Relaxed surfaces of Cu23Li10Ba3 (P-3m1)

Miller indices refer to the conventional cell with roughly a = 4.8 Å, c = 31.9 Å. A slab's termination, or an adsorbate's site, needn't be the most stable one. Unless it was free, the lattice is the bulk crystal's, which may come from another functional.

A (0001) slab (3 Ba, 23 Cu and 10 Li atoms), relaxed in r2SCAN+rVV10 with the first 28 atoms held:
36
Lattice="4.8067 0 0 -2.4033 4.1627 0 0 0 43.7844" pbc="T T F"
Li 0 0 12.543
Cu 2.403 0.001 14.017
Cu 1.202 2.081 14.017
Cu 3.604 2.081 14.017
Li 0 0 15.495
Cu 0 2.775 15.987
Li 2.403 1.388 16.491
Cu 0 1.387 17.957
Cu -1.202 3.469 17.957
Cu 1.202 3.469 17.957
Li 2.403 1.388 19.438
Cu 0 0 19.927
Li 0 2.775 20.416
Cu 1.201 0.693 21.897
Cu 3.606 0.693 21.897
Cu 2.403 2.776 21.897
Li 0 2.775 23.364
Cu 2.403 1.388 23.868
Li 0 0 24.359
Cu -1.201 2.082 25.838
Cu 1.201 2.082 25.838
Cu 0 4.162 25.838
Li 0 0 27.311
Cu 0 2.775 27.803
Li 2.403 1.388 28.249
Cu 0 1.374 29.753
Cu -1.213 3.476 29.753
Cu 1.213 3.476 29.753
Ba 0 2.775 7.983
Cu 1.191 0.687 10.099
Cu 3.616 0.687 10.099
Cu 2.403 2.788 10.099
Li 0 2.775 11.607
Cu 2.403 1.388 12.051
Ba 2.403 1.388 31.95
Ba 0 0 35.816

A (01-12) slab (9 Ba, 69 Cu and 30 Li atoms), relaxed in r2SCAN+rVV10:
108
Lattice="4.8067 0 0 0 32.9826 0 0 0 27.5837" pbc="T T F"
Li 0 7.013 7.935
Cu 1.175 9.431 8.126
Cu 3.631 9.431 8.126
Cu 0 28.733 8.081
Li 2.403 32.601 8.344
Cu 2.403 4.989 8.616
Cu 1.243 2.277 8.712
Cu 3.564 2.277 8.712
Cu 0 30.969 8.719
Li 0 24.443 8.885
Li 0 4.382 9.03
Cu 2.403 7.587 9.007
Cu 1.186 26.928 9.04
Cu 3.62 26.928 9.04
Li 2.403 29.482 9.019
Cu 0 0.294 9.489
Cu 2.403 22.864 9.461
Ba 0 12.077 9.591
Cu 2.403 9.857 10.128
Cu 2.403 25.157 10.109
Ba 2.403 16.514 10.158
Ba 0 20.819 10.176
Cu 1.21 6.137 10.43
Cu 3.597 6.137 10.43
Li 0 8.557 10.401
Li 0 28.863 10.632
Cu 0 2.328 10.742
Li 2.403 3.666 10.658
Cu 1.205 31.489 10.686
Cu 3.602 31.489 10.686
Li 2.403 0.938 10.913
Cu 2.403 27.394 11.037
Cu 1.19 23.522 11.411
Cu 3.617 23.522 11.411
Li 0 25.981 11.372
Cu 0 4.51 11.702
Cu 2.403 29.669 11.816
Li 2.403 8.037 12.114
Cu 1.215 10.502 12.112
Cu 3.592 10.502 12.112
Li 0 0.284 12.472
Cu 0 6.709 12.473
Cu 1.192 2.784 12.796
Cu 3.615 2.784 12.796
Cu 2.403 31.861 12.753
Li 2.403 5.302 12.929
Li 2.403 25.42 12.998
Cu 1.199 27.935 13.041
Cu 3.608 27.935 13.041
Li 0 30.448 13.062
Cu 0 8.885 13.377
Cu 0 23.946 13.436
Ba 2.403 13.21 13.525
Cu 2.403 1.051 13.792
Ba 0 17.542 13.792
Cu 0 11.138 14.147
Ba 2.403 21.874 14.058
Cu 0 26.199 14.206
Li 0 4.636 14.522
Cu 1.199 7.149 14.543
Cu 3.608 7.149 14.543
Li 2.403 9.664 14.585
Li 2.403 29.782 14.655
Cu 2.403 3.223 14.831
Cu 1.192 32.3 14.788
Cu 3.615 32.3 14.788
Li 0 1.817 15.111
Cu 0 28.375 15.111
Cu 1.215 24.582 15.472
Cu 3.592 24.582 15.472
Li 2.403 27.047 15.47
Cu 2.403 5.415 15.768
Cu 0 30.574 15.882
Li 0 9.103 16.211
Cu 1.19 11.562 16.173
Cu 3.617 11.562 16.173
Cu 2.403 7.69 16.547
Li 2.403 1.163 16.67
Cu 0 32.756 16.842
Cu 1.205 3.595 16.898
Cu 3.602 3.595 16.898
Li 2.403 31.419 16.926
Li 0 6.222 16.952
Li 0 26.527 17.183
Cu 1.21 28.947 17.154
Cu 3.597 28.947 17.154
Ba 0 14.266 17.408
Ba 2.403 18.57 17.425
Cu 2.403 9.927 17.474
Cu 2.403 25.228 17.456
Ba 0 23.007 17.993
Cu 0 1.808 18.094
Cu 2.403 12.22 18.122
Cu 1.186 8.156 18.543
Cu 3.62 8.156 18.543
Li 2.403 5.602 18.565
Cu 2.403 27.497 18.577
Li 0 30.703 18.554
Li 0 10.641 18.698
Cu 0 4.115 18.865
Cu 1.243 32.807 18.872
Cu 3.564 32.807 18.872
Cu 2.403 30.095 18.968
Li 2.403 2.483 19.24
Cu 0 6.351 19.503
Cu 1.175 25.653 19.457
Cu 3.631 25.653 19.457
Li 0 28.071 19.649

A (10-12) slab (9 Ba, 69 Cu and 30 Li atoms), relaxed in r2SCAN+rVV10:
108
Lattice="4.8067 0 0 0 32.9826 0 0 0 28.276" pbc="T T F"
Li 0 26.793 7.977
Li 2.403 22.61 8.338
Cu 2.403 28.195 8.258
Li 0 29.793 8.63
Ba 0 17.861 8.719
Cu 0 24.076 8.68
Cu 1.174 7.104 9.11
Cu 3.633 7.104 9.11
Cu 2.403 19.923 9.148
Li 2.403 25.52 9.138
Cu 2.403 5.046 9.316
Cu 1.213 3.011 9.524
Cu 3.593 3.011 9.524
Li 0 21.399 9.539
Cu 0 0.93 9.734
Cu 1.189 31.879 9.943
Cu 3.617 31.879 9.943
Cu 2.403 29.811 10.038
Cu 1.196 27.739 10.238
Cu 3.611 27.739 10.238
Ba 0 13.322 10.396
Cu 0 25.651 10.472
Li 0 5.192 10.588
Cu 1.202 23.57 10.673
Cu 3.605 23.57 10.673
Cu 2.403 21.508 10.896
Li 2.403 1.081 11.078
Cu 2.403 6.638 11.092
Cu 1.19 19.444 11.173
Cu 3.617 19.444 11.173
Cu 0 2.509 11.508
Li 0 29.926 11.532
Ba 0 8.778 11.619
Li 2.403 3.935 11.819
Cu 2.403 31.318 11.925
Li 2.403 25.815 11.964
Cu 0 27.239 12.282
Li 0 32.777 12.254
Li 0 21.654 12.391
Li 2.403 28.642 12.642
Ba 2.403 16.783 12.667
Cu 2.403 23.087 12.712
Cu 1.207 6.125 13.063
Cu 3.599 6.125 13.063
Li 0 24.498 13.059
Cu 0 18.919 13.16
Cu 0 4.077 13.31
Cu 1.205 2.007 13.529
Cu 3.602 2.007 13.529
Li 2.403 20.404 13.506
Cu 2.403 32.913 13.719
Cu 1.199 30.848 13.96
Cu 3.608 30.848 13.96
Ba 2.403 12.288 14.138
Cu 0 28.78 14.138
Cu 1.199 26.712 14.316
Cu 3.608 26.712 14.316
Cu 2.403 24.646 14.557
Cu 1.205 22.57 14.747
Cu 3.602 22.57 14.747
Li 2.403 4.172 14.77
Cu 0 20.499 14.966
Cu 0 5.658 15.116
Li 0 0.079 15.217
Cu 1.207 18.451 15.213
Cu 3.599 18.451 15.213
Cu 2.403 1.49 15.564
Ba 2.403 7.793 15.609
Li 2.403 28.918 15.634
Li 0 2.922 15.885
Li 0 24.782 16.022
Cu 0 30.321 15.994
Li 2.403 31.744 16.313
Cu 2.403 26.241 16.352
Li 2.403 20.642 16.457
Ba 0 15.799 16.657
Li 0 27.633 16.744
Cu 0 22.068 16.768
Cu 1.19 5.133 17.103
Cu 3.617 5.133 17.103
Cu 2.403 17.938 17.184
Li 2.403 23.495 17.198
Cu 2.403 3.069 17.38
Cu 1.202 1.007 17.603
Cu 3.605 1.007 17.603
Li 0 19.385 17.689
Cu 0 31.908 17.804
Ba 0 11.255 17.881
Cu 1.196 29.82 18.038
Cu 3.611 29.82 18.038
Cu 2.403 27.748 18.239
Cu 1.189 25.68 18.333
Cu 3.617 25.68 18.333
Cu 0 23.647 18.542
Li 0 3.178 18.737
Cu 1.213 21.565 18.752
Cu 3.593 21.565 18.752
Cu 2.403 19.531 18.96
Cu 2.403 4.654 19.128
Li 2.403 32.039 19.138
Cu 1.174 17.472 19.166
Cu 3.633 17.472 19.166
Cu 0 0.501 19.596
Ba 0 6.716 19.557
Li 0 27.767 19.646
Li 2.403 1.967 19.938
Cu 2.403 29.365 20.018
Li 0 30.766 20.3

A (01-11) slab (9 Ba, 69 Cu and 30 Li atoms), relaxed in r2SCAN+rVV10 with the first 38 atoms held:
108
Lattice="4.8067 0 0 -2.4033 32.1849 0 0 0 28.0049" pbc="T T F"
Cu 0 28.457 11.849
Ba 2.403 16.362 12.028
Cu 0 4.266 12.206
Li 0 24.112 12.416
Cu 2.403 22.62 12.598
Cu -1.202 26.593 12.793
Cu 1.202 26.593 12.793
Li 2.403 32.059 12.779
Ba 0 20.438 12.895
Cu 0 30.59 12.971
Cu 1.202 2.402 13.149
Cu 3.604 2.402 13.149
Li 2.403 7.861 13.137
Li 2.403 29.136 13.16
Cu 0 6.399 13.328
Li 2.403 4.933 13.518
Cu 1.213 10.37 13.502
Cu 3.594 10.37 13.502
Cu 2.403 24.734 13.734
Cu 2.403 0.538 14.092
Cu 0 8.528 14.449
Cu -1.19 22.891 14.681
Cu 1.19 22.891 14.681
Li 0 28.329 14.665
Cu 2.403 26.862 14.855
Li 0 4.126 15.023
Li 0 25.401 15.047
Cu -1.201 30.859 15.034
Cu 1.201 30.859 15.034
Cu 2.403 2.672 15.212
Ba 2.403 12.823 15.288
Li 0 1.203 15.404
Cu 1.201 6.668 15.391
Cu 3.606 6.668 15.391
Cu 0 10.642 15.586
Li 2.403 9.149 15.767
Cu 2.403 28.996 15.977
Ba 0 16.9 16.156
Li 2.403 23.793 8.18
Cu 2.403 3.709 8.27
Ba 0 15.885 8.34
Cu 0 22.148 8.502
Li 0 31.594 8.629
Cu -1.237 26.255 8.707
Cu 1.237 26.255 8.707
Ba 2.403 20.045 8.897
Cu 2.403 29.866 8.887
Li 0 7.38 8.982
Cu 1.214 1.838 9.061
Cu 3.592 1.838 9.061
Li 0 28.587 9.085
Cu 2.403 5.803 9.234
Li 0 4.325 9.368
Cu 1.175 9.827 9.425
Cu 3.632 9.827 9.425
Cu 0 24.328 9.445
Cu 2.403 32.121 9.872
Cu 2.403 7.968 10.264
Cu -1.211 22.527 10.529
Cu 1.211 22.527 10.529
Li 2.403 27.798 10.592
Cu 0 26.357 10.727
Li 2.403 3.57 10.881
Li 2.403 24.933 10.864
Cu -1.195 30.311 10.88
Cu 1.195 30.311 10.88
Cu 0 2.073 11.098
Ba 0 12.265 11.172
Li 2.403 0.635 11.253
Cu 1.196 6.135 11.252
Cu 3.61 6.135 11.252
Cu 2.403 10.064 11.468
Li 0 8.625 11.577
Cu 2.403 4.792 16.298
Li 2.403 24.647 16.602
Cu 0 23.186 16.717
Li 2.403 0.444 16.931
Cu -1.207 27.132 16.93
Cu 1.207 27.132 16.93
Ba 2.403 21.028 17.013
Cu 2.403 31.189 17.086
Cu 1.208 2.951 17.3
Cu 3.599 2.951 17.3
Li 0 8.32 17.322
Li 0 29.695 17.302
Cu 2.403 6.887 17.455
Li 0 5.459 17.581
Cu 1.193 10.717 17.654
Cu 3.614 10.717 17.654
Cu 0 25.302 17.912
Cu 0 1.144 18.311
Cu 2.403 8.918 18.744
Cu -1.229 23.45 18.752
Cu 1.229 23.45 18.752
Li 2.403 28.941 18.815
Cu 0 27.463 18.948
Li 2.403 4.665 19.082
Cu -1.189 31.426 19.122
Cu 1.189 31.426 19.122
Ba 0 13.164 19.246
Li 2.403 25.891 19.203
Cu 0 3.403 19.292
Cu 1.166 6.987 19.475
Cu 3.64 6.987 19.475
Li 2.403 1.668 19.556
Cu 2.403 11.115 19.672
Cu 0 29.556 19.914
Li 0 9.452 20.009

A (01-11) slab (9 Ba, 69 Cu and 30 Li atoms), relaxed in r2SCAN+rVV10 with the first 43 atoms held:
108
Lattice="4.8067 0 0 -2.4033 32.1849 0 0 0 29.7277" pbc="T T F"
Cu 2.403 24.734 12.26
Cu 2.403 0.538 12.617
Cu 0 8.528 12.974
Cu -1.19 22.891 13.207
Cu 1.19 22.891 13.207
Li 0 28.329 13.19
Cu 2.403 26.862 13.381
Li 0 4.126 13.549
Li 0 25.401 13.572
Cu -1.201 30.859 13.56
Cu 1.201 30.859 13.56
Cu 2.403 2.672 13.738
Ba 2.403 12.823 13.813
Li 0 1.203 13.93
Cu 1.201 6.668 13.916
Cu 3.606 6.668 13.916
Cu 0 10.642 14.111
Li 2.403 9.149 14.293
Cu 2.403 28.996 14.503
Ba 0 16.9 14.681
Cu 2.403 4.805 14.859
Li 2.403 24.651 15.069
Cu 0 23.158 15.251
Li 2.403 0.412 15.432
Cu -1.201 27.132 15.446
Cu 1.201 27.132 15.446
Ba 2.403 20.977 15.549
Cu 2.403 31.129 15.624
Cu 1.201 2.941 15.802
Cu 3.606 2.941 15.802
Li 0 8.399 15.79
Li 0 29.675 15.813
Cu 2.403 6.938 15.981
Li 0 5.472 16.172
Cu 1.19 10.909 16.156
Cu 3.616 10.909 16.156
Cu 0 25.272 16.388
Cu 0 1.077 16.745
Cu 2.403 9.066 17.102
Cu -1.213 23.43 17.334
Cu 1.213 23.43 17.334
Li 2.403 28.867 17.318
Cu 0 27.401 17.509
Cu 1.172 9.8 7.986
Cu 3.634 9.8 7.986
Cu 2.403 7.959 8.916
Li 2.403 3.687 9.411
Cu 0 2.088 9.637
Ba 0 12.259 9.717
Cu 1.217 6.132 9.83
Cu 3.59 6.132 9.83
Li 2.403 0.63 9.86
Cu 2.403 10.099 9.996
Li 0 8.574 10.052
Cu 0 28.489 10.565
Cu 0 4.253 10.705
Ba 2.403 16.397 10.941
Li 0 24.206 10.877
Cu 2.403 22.618 11.166
Cu -1.185 26.604 11.36
Cu 1.185 26.604 11.36
Li 2.403 32.094 11.396
Ba 0 20.489 11.491
Cu 0 30.598 11.515
Cu 1.21 2.394 11.643
Cu 3.597 2.394 11.643
Li 2.403 7.843 11.641
Li 2.403 29.097 11.618
Cu 0 6.38 11.862
Li 2.403 4.909 12.041
Cu 1.209 10.355 12.022
Cu 3.598 10.355 12.022
Li 2.403 4.671 17.692
Li 2.403 25.972 17.722
Cu -1.204 31.418 17.679
Cu 1.204 31.418 17.679
Cu 0 3.219 17.859
Ba 0 13.259 17.95
Li 2.403 1.75 18.083
Cu 1.207 7.188 18.075
Cu 3.599 7.188 18.075
Cu 2.403 11.134 18.225
Li 0 9.623 18.365
Ba 2.403 17.383 18.438
Cu 0 29.545 18.574
Cu 0 5.319 19.037
Li 0 25.235 19.252
Cu 2.403 23.809 19.368
Li 0 0.975 19.645
Cu -1.198 27.738 19.596
Cu 1.198 27.738 19.596
Ba 0 21.587 19.665
Cu 0 31.644 19.733
Cu 1.218 3.414 19.905
Cu 3.588 3.414 19.905
Li 2.403 8.923 19.881
Li 2.403 30.259 19.88
Cu 0 7.487 20.091
Li 2.403 5.868 20.313
Cu 2.403 25.936 20.6
Cu 2.403 1.563 20.846
Cu -1.174 24.054 21.398
Cu 1.174 24.054 21.398
Li 0 29.498 21.372
Cu 2.403 28.177 21.589
Cu -1.232 31.838 21.729
Cu 1.232 31.838 21.729
Li 0 26.483 21.834

A (01-13) slab (9 Ba, 69 Cu and 30 Li atoms), relaxed in r2SCAN+rVV10 with the first 49 atoms held:
108
Lattice="4.8067 0 0 -2.4033 34.2709 0 0 0 29.434" pbc="T T F"
Cu -1.202 32.689 12.204
Cu 1.202 32.689 12.204
Cu 0 26.43 12.418
Li 2.403 30.144 12.455
Cu 0 7.021 12.564
Ba 2.403 22.059 12.639
Ba 0 17.894 12.779
Ba 2.403 13.728 12.919
Cu 0 28.766 12.994
Li 2.403 5.644 13.102
Cu 0 9.357 13.139
Cu 1.202 3.099 13.353
Cu 3.604 3.099 13.353
Li 2.403 27.394 13.531
Li 0 0.556 13.603
Cu 0 31.107 13.568
Cu 0 11.683 13.733
Cu -1.213 24.87 13.781
Cu 1.213 24.87 13.781
Cu 0 33.448 14.143
Li 2.403 10.278 14.269
Cu 1.201 7.779 14.501
Cu 3.606 7.779 14.501
Cu 2.403 1.517 14.717
Li 2.403 32.082 14.677
Li 0 5.223 14.757
Cu -1.202 29.525 14.933
Cu 1.202 29.525 14.933
Li 0 27.027 15.165
Cu 2.403 3.857 15.291
Cu 1.19 12.434 15.653
Cu 3.616 12.434 15.653
Cu 2.403 25.622 15.701
Li 0 2.478 15.831
Cu 2.403 6.198 15.865
Li 0 9.91 15.903
Cu -1.201 34.206 16.081
Cu 1.201 34.206 16.081
Cu 2.403 27.947 16.295
Li 0 31.661 16.332
Cu 2.403 8.538 16.44
Ba 0 23.576 16.515
Ba 2.403 19.411 16.655
Ba 0 15.245 16.795
Cu 2.403 30.283 16.87
Li 0 7.161 16.978
Cu 2.403 10.874 17.016
Cu 1.201 4.616 17.23
Cu 3.606 4.616 17.23
Cu 1.176 9.329 7.961
Cu 3.631 9.329 7.961
Li 0 6.87 8.13
Cu 2.403 5.288 8.782
Ba 0 12.065 9.059
Cu 2.403 7.697 9.192
Li 0 4.052 9.298
Cu 1.235 1.654 9.536
Cu 3.572 1.654 9.536
Li 0 33.385 9.699
Cu 2.403 10.058 9.877
Cu 2.403 29.648 9.887
Li 0 8.688 10.344
Cu 2.403 31.917 10.311
Cu 1.199 6.199 10.612
Cu 3.608 6.199 10.612
Cu 0 0.003 10.788
Li 0 30.503 10.779
Li 2.403 3.675 10.939
Cu -1.217 28.012 11.095
Cu 1.217 28.012 11.095
Li 2.403 25.574 11.209
Cu 0 2.351 11.422
Cu 1.215 10.891 11.771
Cu 3.592 10.891 11.771
Li 2.403 0.949 11.935
Cu 0 24.099 11.875
Cu 0 4.683 12.025
Li 2.403 8.354 12.006
Li 0 28.954 17.428
Cu 2.403 32.62 17.412
Li 2.403 2.082 17.499
Cu 2.403 13.204 17.558
Cu -1.189 26.42 17.658
Cu 1.189 26.42 17.658
Cu 0 0.68 18.014
Li 0 11.729 18.225
Cu 1.187 9.292 18.34
Cu 3.62 9.292 18.34
Li 0 33.623 18.499
Cu 0 3.029 18.645
Li 2.403 6.8 18.656
Cu -1.205 31.098 18.825
Cu 1.205 31.098 18.825
Cu 0 5.387 19.123
Li 2.403 28.593 19.094
Cu 0 7.656 19.546
Cu 0 27.237 19.551
Li 2.403 3.917 19.734
Cu 1.234 1.379 19.899
Cu 3.572 1.379 19.899
Li 2.403 33.246 20.142
Ba 0 20.646 20.223
Cu 0 29.592 20.241
Ba 2.403 25.137 20.355
Cu 0 32.001 20.658
Li 2.403 30.416 21.3
Cu -1.229 27.951 21.464
Cu 1.229 27.951 21.464

A (02-23) slab (15 Ba, 115 Cu and 50 Li atoms), relaxed in r2SCAN+rVV10 with the first 77 atoms held:
180
Lattice="4.8067 0 0 -2.4033 65.0394 0 0 0 27.9044" pbc="T T F"
Cu 2.403 7.996 11.759
Cu 2.403 36.52 11.834
Cu 0 0 11.91
Cu 0 28.519 11.985
Cu 0 57.043 12.06
Ba 0 12.336 12.324
Li 0 40.166 12.534
Li 2.403 3.639 12.611
Li 2.403 32.173 12.684
Cu -1.19 42.694 12.74
Cu 1.19 42.694 12.74
Cu 1.202 6.2 12.817
Cu 3.604 6.2 12.817
Cu 2.403 10.178 12.759
Li 0 24.219 12.827
Cu 2.403 38.72 12.818
Li 2.403 60.69 12.761
Cu 0 2.2 12.892
Ba 2.403 16.46 12.931
Cu -1.201 34.72 12.893
Cu 1.201 34.72 12.893
Li 0 8.7 13.035
Cu 1.202 26.719 13.045
Cu 3.604 26.719 13.045
Cu 0 30.719 12.969
Cu 0 59.239 13.044
Cu -1.202 63.239 12.968
Cu 1.202 63.239 12.968
Cu 2.403 22.741 13.102
Li 0 37.269 13.101
Cu -1.213 55.265 13.122
Cu 1.213 55.265 13.122
Li 2.403 0.746 13.177
Li 2.403 29.28 13.25
Li 2.403 57.792 13.327
Ba 0 20.583 13.538
Cu 2.403 40.916 13.802
Cu 0 4.4 13.876
Cu 0 32.919 13.952
Cu 0 61.439 14.028
Cu 2.403 24.923 14.103
Ba 0 45.256 14.366
Li 2.403 8.046 14.577
Li 0 0.053 14.727
Li 2.403 36.558 14.654
Cu 1.213 10.574 14.783
Cu 3.594 10.574 14.783
Li 0 28.57 14.803
Cu 2.403 43.098 14.802
Cu 1.202 2.6 14.936
Cu 3.604 2.6 14.936
Cu 0 6.6 14.861
Cu 0 35.119 14.935
Cu -1.202 39.12 14.86
Cu 1.202 39.12 14.86
Li 0 57.139 14.869
Cu 1.201 31.119 15.011
Cu 3.606 31.119 15.011
Ba 2.403 49.379 14.973
Cu 0 63.639 15.012
Li 2.403 5.149 15.144
Cu 2.403 27.119 15.086
Li 0 41.619 15.078
Cu 2.403 55.66 15.145
Cu -1.202 59.638 15.087
Cu 1.202 59.638 15.087
Cu 1.19 23.145 15.164
Cu 3.616 23.145 15.164
Li 2.403 33.666 15.22
Li 2.403 62.2 15.293
Li 0 25.672 15.37
Ba 0 53.502 15.581
Cu 0 8.795 15.844
Cu 0 37.319 15.919
Cu 2.403 0.799 15.995
Cu 2.403 29.319 16.071
Cu 2.403 57.842 16.145
Cu 2.403 27.789 8.067
Li 2.403 39.394 8.434
Li 2.403 23.546 8.607
Li 0 31.491 8.567
Cu -1.229 41.841 8.718
Cu 1.229 41.841 8.718
Cu 0 37.716 8.786
Cu 2.403 29.93 8.918
Cu -1.169 34.017 8.868
Cu 1.169 34.017 8.868
Cu 1.217 25.975 8.978
Cu 3.59 25.975 8.978
Cu 0 21.917 9.071
Li 0 28.461 9.133
Li 2.403 36.412 9.067
Ba 2.403 19.904 9.584
Cu 0 40.015 9.634
Cu 2.403 32.163 9.795
Cu 0 24.148 9.904
Cu 2.403 60.659 10.138
Ba 2.403 44.4 10.303
Li 0 7.331 10.518
Li 0 35.738 10.619
Li 0 64.368 10.617
Li 2.403 27.786 10.696
Cu -1.204 38.281 10.75
Cu 1.204 38.281 10.75
Cu 0 42.208 10.731
Li 2.403 56.427 10.709
Cu 2.403 5.733 10.834
Cu 1.173 9.77 10.751
Cu 3.634 9.77 10.751
Cu 1.234 1.816 10.914
Cu 3.573 1.816 10.914
Cu 1.197 30.364 10.912
Cu 3.609 30.364 10.912
Cu 2.403 34.34 10.853
Li 2.403 40.787 10.938
Cu 0 26.309 11.007
Cu -1.218 58.833 11.039
Cu 1.218 58.833 11.039
Cu 2.403 62.815 10.966
Li 0 4.289 11.096
Cu 1.216 22.426 11.062
Cu 3.591 22.426 11.062
Li 0 32.879 11.106
Cu 0 54.869 11.104
Li 2.403 24.88 11.234
Li 0 61.353 11.179
Ba 0 48.642 11.27
Ba 2.403 52.767 11.55
Ba 2.403 13.098 16.273
Ba 0 17.202 16.605
Li 0 4.487 16.726
Li 2.403 40.961 16.665
Cu 0 10.981 16.794
Li 0 32.959 16.798
Cu -1.215 43.422 16.841
Cu 1.215 43.422 16.841
Li 0 61.55 16.807
Cu 2.403 3.023 16.939
Cu 1.218 7.008 16.864
Cu 3.588 7.008 16.864
Cu 0 39.528 16.897
Li 2.403 25.05 16.964
Cu -1.197 35.475 16.993
Cu 1.197 35.475 16.993
Cu -1.234 64.023 16.99
Cu 1.234 64.023 16.99
Cu 2.403 31.499 17.051
Cu 2.403 60.103 17.071
Li 2.403 9.425 17.185
Cu 0 23.626 17.174
Cu 1.204 27.558 17.154
Cu 3.603 27.558 17.154
Li 2.403 38.054 17.207
Cu -1.175 56.068 17.162
Cu 1.175 56.068 17.162
Li 0 1.471 17.286
Li 0 30.101 17.286
Li 0 58.507 17.385
Ba 2.403 21.44 17.608
Cu 2.403 5.181 17.764
Cu 0 41.691 17.984
Cu 2.403 33.677 18.11
Cu 0 25.822 18.267
Ba 2.403 45.988 18.35
Ba 0 50.153 18.65
Li 2.403 29.428 18.837
Li 0 37.381 18.771
Cu 0 43.903 18.844
Cu -1.217 39.87 18.924
Cu 1.217 39.87 18.924
Cu -1.169 31.823 19.036
Cu 1.169 31.823 19.036
Cu 2.403 35.91 18.987
Cu 0 28.12 19.118
Cu 1.229 23.997 19.188
Cu 3.578 23.997 19.188
Li 0 34.35 19.337
Li 2.403 42.303 19.286
Li 2.403 26.444 19.469
Cu 2.403 38.054 19.832
